Relaxed structures: I41/amd ZrSiO4(110) on Pnma Li3PO4(100)

2 cells of ZrSiO4(110) on 2 of Li3PO4(100), with [001] along [010]; the film is strained by +4.4% and +1.2% in the plane and −3.4% along its normal. The learned potential PET-MAD placed the film on the substrate, for up to three pairs of terminations. DFT then relaxed up to 6 Å on each side of the interface, with the rest of the substrate held and the rest of the film rigid, and the same atoms of each slab alone.

The interface (48 Li, 128 O, 16 P, 16 Si and 16 Zr atoms), relaxed in r2SCAN+rVV10:
224
Lattice="0 6.0636 0 -9.7518 0 0 0 0 51.2" pbc="T T F"
Li -5.748 0.057 6.737
Li -0.872 0.057 6.737
O -8.748 0.243 6.654
O -3.872 0.243 6.654
O -8.753 2.786 6.656
O -3.877 2.786 6.656
Li -5.752 2.977 6.732
Li -0.876 2.977 6.732
P -8.25 1.515 7.354
O -6.692 1.518 7.353
P -3.374 1.515 7.354
O -1.817 1.518 7.353
Li -8.703 4.547 7.451
Li -3.827 4.547 7.451
O -5.899 4.549 7.738
O -1.023 4.549 7.738
O -8.73 1.513 8.831
O -3.854 1.513 8.831
Li -5.875 1.516 9.107
Li -0.999 1.516 9.107
O -7.933 4.545 9.219
P -6.393 4.548 9.203
O -3.057 4.545 9.219
P -1.517 4.548 9.203
O -5.873 3.289 9.926
O -0.998 3.289 9.926
O -5.878 5.809 9.926
O -1.002 5.809 9.926
Li -8.794 3.033 9.983
Li -3.918 3.033 9.983
Li -8.794 6.059 9.983
Li -3.918 6.059 9.983
Li -6.361 0.008 11.757
Li -1.485 0.008 11.757
O -8.317 0.257 11.823
O -3.441 0.257 11.823
O -8.317 2.775 11.823
O -3.441 2.775 11.823
Li -6.361 3.024 11.757
Li -1.485 3.024 11.757
O -5.492 1.516 12.542
O -0.616 1.516 12.542
P -8.825 1.516 12.556
P -3.949 1.516 12.556
Li -8.304 4.548 12.675
Li -3.429 4.548 12.675
O -6.308 4.548 12.934
O -1.432 4.548 12.934
O -8.32 1.516 14.009
O -3.444 1.516 14.009
Li -6.323 1.516 14.267
Li -1.447 1.516 14.267
O -9.136 4.548 14.4
P -5.803 4.548 14.386
O -4.26 4.548 14.4
P -0.927 4.548 14.386
O -6.31 3.288 15.119
O -1.435 3.288 15.119
O -6.31 5.807 15.119
O -1.435 5.807 15.119
Li -8.267 3.04 15.185
Li -3.391 3.04 15.185
Li -8.267 6.056 15.185
Li -3.391 6.056 15.185
Li -5.829 0.008 16.96
Li -0.953 0.008 16.96
O -8.748 0.257 17.026
O -3.872 0.257 17.026
O -8.748 2.775 17.026
O -3.872 2.775 17.026
Li -5.829 3.024 16.96
Li -0.953 3.024 16.96
O -6.698 1.516 17.745
O -1.822 1.516 17.745
P -8.241 1.516 17.759
P -3.365 1.516 17.759
Li -8.761 4.548 17.878
Li -3.885 4.548 17.878
O -5.882 4.548 18.136
O -1.006 4.548 18.136
O -8.745 1.516 19.211
O -3.87 1.516 19.211
Li -5.866 1.516 19.47
Li -0.99 1.516 19.47
O -7.93 4.548 19.603
P -6.387 4.548 19.589
O -3.054 4.548 19.603
P -1.511 4.548 19.589
O -5.879 3.288 20.322
O -1.004 3.288 20.322
O -5.879 5.807 20.322
O -1.004 5.807 20.322
Li -8.799 3.04 20.388
Li -3.923 3.04 20.388
Li -8.799 6.056 20.388
Li -3.923 6.056 20.388
Li -1.547 0.155 22.074
Li -6.407 2.898 22.074
O -3.479 0.292 22.175
O -8.329 2.752 22.249
Li -1.464 3.1 22.223
Li -6.306 5.995 22.21
O -8.268 0.249 22.315
O -3.431 2.808 22.251
O -5.524 1.51 22.892
P -3.986 1.537 22.932
O -0.627 1.517 22.947
P -8.84 1.507 23.02
Li -8.212 4.507 23.049
Li -3.415 4.609 23.095
O -6.154 4.264 23.277
O -1.48 4.838 23.264
O -3.524 1.482 24.399
O -8.396 1.566 24.51
Li -6.409 1.621 24.646
Li -1.58 1.401 24.704
P -5.688 4.475 24.721
P -0.921 4.627 24.668
O -9.134 4.658 24.654
O -4.155 4.482 24.882
O -1.369 3.244 25.106
O -6.186 5.856 25.111
Li -3.192 2.936 25.567
Li -8.026 5.814 25.59
Li -4.288 0.365 25.699
Li -9.072 3.064 25.659
O -6.209 3.327 25.669
O -1.407 5.75 25.671
O -2.157 1.778 27.047
O -5.441 1.236 27.085
O -0.288 4.034 27.312
O -7.29 5.026 27.297
Si -6.272 0.068 27.875
Si -1.329 2.93 27.858
Zr -6.258 3.118 27.895
Zr -1.317 5.942 27.872
O -2.353 4.075 28.546
O -5.248 4.992 28.567
O -7.158 1.177 28.719
O -0.445 1.82 28.708
O -2.924 0.368 29.221
O -4.666 2.638 29.236
O -7.784 3.422 29.308
O -9.56 5.647 29.31
Si -3.79 1.5 30.042
Zr -8.677 1.503 30.139
Si -8.672 4.534 30.096
Zr -3.79 4.535 30.087
O -4.697 0.433 30.889
O -2.882 2.57 30.885
O -9.578 3.46 30.932
O -7.767 5.606 30.935
O -0.469 1.078 31.543
O -7.12 1.927 31.54
O -5.35 4.102 31.503
O -2.236 4.968 31.5
Si -6.232 3.018 32.355
Zr -1.357 3.017 32.357
Zr -6.233 6.049 32.357
Si -1.357 6.05 32.355
O -2.232 1.073 33.201
O -5.361 1.93 33.203
O -7.108 4.105 33.201
O -0.485 4.962 33.203
O -7.8 0.414 33.766
O -9.546 2.591 33.768
O -2.924 3.446 33.766
O -4.67 5.622 33.768
Si -8.672 1.503 34.614
Zr -3.794 1.504 34.612
Zr -8.67 4.535 34.612
Si -3.796 4.534 34.614
O -9.549 0.414 35.459
O -7.793 2.591 35.458
O -4.673 3.446 35.459
O -2.918 5.623 35.458
O -5.355 1.076 36.026
O -2.233 1.929 36.023
O -0.479 4.107 36.026
O -7.109 4.961 36.023
Zr -6.233 3.017 36.871
Si -1.357 3.018 36.868
Si -6.232 6.05 36.868
Zr -1.357 6.049 36.871
O -7.108 1.073 37.715
O -0.485 1.93 37.716
O -2.232 4.105 37.715
O -5.361 4.962 37.716
O -2.924 0.414 38.28
O -4.67 2.591 38.282
O -7.8 3.446 38.28
O -9.546 5.622 38.282
Zr -8.67 1.504 39.125
Si -3.796 1.503 39.128
Si -8.672 4.534 39.128
Zr -3.794 4.535 39.125
O -4.669 0.417 39.978
O -2.922 2.588 39.977
O -9.545 3.449 39.978
O -7.798 5.62 39.977
O -0.484 1.067 40.528
O -7.105 1.939 40.527
O -5.36 4.099 40.528
O -2.229 4.971 40.527
Si -6.233 3.019 41.37
Zr -1.358 3.017 41.393
Zr -6.234 6.049 41.393
Si -1.357 6.051 41.37
O -2.264 1.067 42.211
O -5.329 1.939 42.213
O -7.14 4.099 42.211
O -0.453 4.97 42.213
O -7.662 0.529 42.845
O -2.786 3.561 42.845
O -9.687 2.475 42.851
O -4.811 5.507 42.851
Zr -3.796 1.502 43.532
Zr -8.672 4.534 43.532
Si -8.671 1.503 43.779
Si -3.795 4.534 43.779
O -9.251 0.176 44.566
O -8.085 2.828 44.563
O -4.375 3.208 44.566
O -3.209 5.86 44.563

The slab of Pnma Li3PO4(100) alone (48 Li, 64 O and 16 P atoms), relaxed in r2SCAN+rVV10:
128
Lattice="0 6.0636 0 -9.7518 0 0 0 0 32" pbc="T T F"
O -8.748 0.243 6.583
O -3.872 0.243 6.583
O -8.753 2.786 6.585
O -3.877 2.786 6.585
Li -5.748 0.057 6.666
Li -0.872 0.057 6.666
Li -5.752 2.977 6.661
Li -0.876 2.977 6.661
P -8.25 1.515 7.283
O -6.692 1.518 7.282
P -3.374 1.515 7.283
O -1.817 1.518 7.282
Li -8.703 4.547 7.38
Li -3.827 4.547 7.38
O -5.899 4.549 7.667
O -1.023 4.549 7.667
O -8.73 1.513 8.76
O -3.854 1.513 8.76
Li -5.875 1.516 9.036
Li -0.999 1.516 9.036
O -7.933 4.545 9.148
P -6.393 4.548 9.132
O -3.057 4.545 9.148
P -1.517 4.548 9.132
Li -8.794 3.033 9.912
Li -3.918 3.033 9.912
O -5.873 3.289 9.855
O -0.998 3.289 9.855
O -5.878 5.809 9.855
O -1.002 5.809 9.855
Li -8.794 6.059 9.912
Li -3.918 6.059 9.912
Li -6.361 0.008 11.686
Li -1.485 0.008 11.686
Li -6.361 3.024 11.686
Li -1.485 3.024 11.686
O -8.317 0.257 11.752
O -3.441 0.257 11.752
O -8.317 2.775 11.752
O -3.441 2.775 11.752
P -8.825 1.516 12.485
O -5.492 1.516 12.471
P -3.949 1.516 12.485
O -0.616 1.516 12.471
Li -8.304 4.548 12.604
Li -3.429 4.548 12.604
O -6.308 4.548 12.863
O -1.432 4.548 12.863
O -8.32 1.516 13.938
O -3.444 1.516 13.938
Li -6.323 1.516 14.196
Li -1.447 1.516 14.196
O -9.136 4.548 14.329
P -5.803 4.548 14.315
O -4.26 4.548 14.329
P -0.927 4.548 14.315
O -6.31 3.288 15.049
O -1.435 3.288 15.049
O -6.31 5.807 15.049
O -1.435 5.807 15.049
Li -8.267 3.04 15.114
Li -3.391 3.04 15.114
Li -8.267 6.056 15.114
Li -3.391 6.056 15.114
Li -5.829 0.008 16.889
Li -0.953 0.008 16.889
Li -5.829 3.024 16.889
Li -0.953 3.024 16.889
O -8.748 0.257 16.955
O -3.872 0.257 16.955
O -8.748 2.775 16.955
O -3.872 2.775 16.955
P -8.241 1.516 17.688
O -6.698 1.516 17.674
P -3.365 1.516 17.688
O -1.822 1.516 17.674
Li -8.761 4.548 17.807
Li -3.885 4.548 17.807
O -5.882 4.548 18.066
O -1.006 4.548 18.066
O -8.745 1.516 19.14
O -3.87 1.516 19.14
Li -5.866 1.516 19.399
Li -0.99 1.516 19.399
O -7.93 4.548 19.532
P -6.387 4.548 19.518
O -3.054 4.548 19.532
P -1.511 4.548 19.518
Li -8.799 3.04 20.317
Li -3.923 3.04 20.317
O -5.879 3.288 20.251
O -1.004 3.288 20.251
O -5.879 5.807 20.251
O -1.004 5.807 20.251
Li -8.799 6.056 20.317
Li -3.923 6.056 20.317
Li -6.356 0.005 22.099
Li -1.48 0.005 22.099
Li -6.356 3.029 22.099
Li -1.48 3.029 22.099
O -8.317 0.257 22.161
O -3.441 0.257 22.161
O -8.317 2.778 22.161
O -3.441 2.778 22.161
P -8.837 1.517 22.884
O -5.503 1.517 22.862
P -3.961 1.517 22.884
O -0.627 1.517 22.862
Li -8.315 4.549 22.985
Li -3.439 4.549 22.986
O -6.285 4.549 23.248
O -1.409 4.549 23.248
O -8.352 1.517 24.352
O -3.476 1.517 24.353
Li -6.248 1.517 24.643
Li -1.373 1.517 24.643
O -9.133 4.549 24.741
P -5.816 4.549 24.729
O -4.257 4.549 24.742
P -0.94 4.549 24.729
Li -8.193 3.083 25.365
Li -3.317 3.083 25.365
O -6.323 3.279 25.426
O -1.447 3.279 25.426
O -6.324 5.82 25.426
O -1.447 5.819 25.426
Li -8.193 6.015 25.365
Li -3.317 6.015 25.365

The strained slab of I41/amd ZrSiO4(110) alone (64 O, 16 Si and 16 Zr atoms), relaxed in r2SCAN+rVV10:
96
Lattice="0 6.0636 0 -9.7518 0 0 0 0 30.72" pbc="T T F"
O -5.633 1.309 6.552
O -1.95 1.696 6.551
O -0.757 4.341 6.552
O -6.826 4.728 6.551
Si -1.354 3.018 7.333
Si -6.23 6.051 7.333
Zr -6.23 3.018 7.564
Zr -1.355 6.05 7.564
O -7.242 0.965 8.255
O -0.344 2.041 8.257
O -2.366 3.997 8.255
O -5.22 5.073 8.257
O -2.892 0.419 8.892
O -4.694 2.586 8.893
O -7.768 3.451 8.893
O -9.57 5.618 8.893
Zr -8.668 1.503 9.711
Si -3.792 1.503 9.734
Si -8.668 4.535 9.734
Zr -3.792 4.535 9.711
O -4.669 0.426 10.576
O -2.915 2.58 10.574
O -9.545 3.458 10.576
O -7.791 5.612 10.574
O -0.478 1.071 11.124
O -7.105 1.934 11.122
O -5.354 4.103 11.124
O -2.229 4.966 11.123
Si -6.23 3.019 11.973
Zr -1.355 3.018 11.976
Zr -6.23 6.05 11.976
Si -1.354 6.051 11.973
O -2.229 1.074 12.82
O -5.358 1.931 12.821
O -7.105 4.106 12.82
O -0.482 4.963 12.821
O -7.797 0.415 13.385
O -9.543 2.591 13.386
O -2.921 3.447 13.385
O -4.667 5.623 13.386
Si -8.669 1.504 14.233
Zr -3.792 1.504 14.23
Zr -8.667 4.536 14.23
Si -3.793 4.535 14.233
O -9.546 0.415 15.078
O -7.791 2.592 15.076
O -4.67 3.447 15.078
O -2.915 5.624 15.076
O -5.352 1.077 15.644
O -2.23 1.93 15.642
O -0.476 4.108 15.644
O -7.106 4.962 15.642
Zr -6.23 3.018 16.489
Si -1.354 3.019 16.487
Zr -1.355 6.05 16.489
Si -6.23 6.051 16.487
O -7.105 1.074 17.333
O -0.482 1.931 17.335
O -2.229 4.106 17.333
O -5.358 4.963 17.335
O -2.921 0.415 17.898
O -4.667 2.591 17.9
O -7.797 3.447 17.898
O -9.543 5.623 17.9
Zr -8.667 1.504 18.744
Si -3.793 1.504 18.747
Si -8.669 4.535 18.747
Zr -3.792 4.536 18.744
O -4.666 0.418 19.597
O -2.919 2.589 19.595
O -9.542 3.45 19.597
O -7.795 5.621 19.595
O -0.482 1.068 20.146
O -7.102 1.94 20.145
O -5.358 4.1 20.146
O -2.226 4.972 20.145
Si -6.23 3.02 20.989
Zr -1.355 3.018 21.012
Zr -6.231 6.05 21.012
Si -1.354 6.052 20.989
O -2.261 1.068 21.829
O -5.326 1.94 21.832
O -7.137 4.1 21.829
O -0.45 4.971 21.832
O -7.659 0.53 22.464
O -9.685 2.476 22.47
O -2.784 3.562 22.464
O -4.809 5.508 22.47
Zr -3.793 1.503 23.151
Zr -8.669 4.534 23.151
Si -8.669 1.504 23.397
Si -3.793 4.535 23.397
O -9.249 0.177 24.184
O -8.082 2.829 24.182
O -4.373 3.208 24.184
O -3.206 5.861 24.182
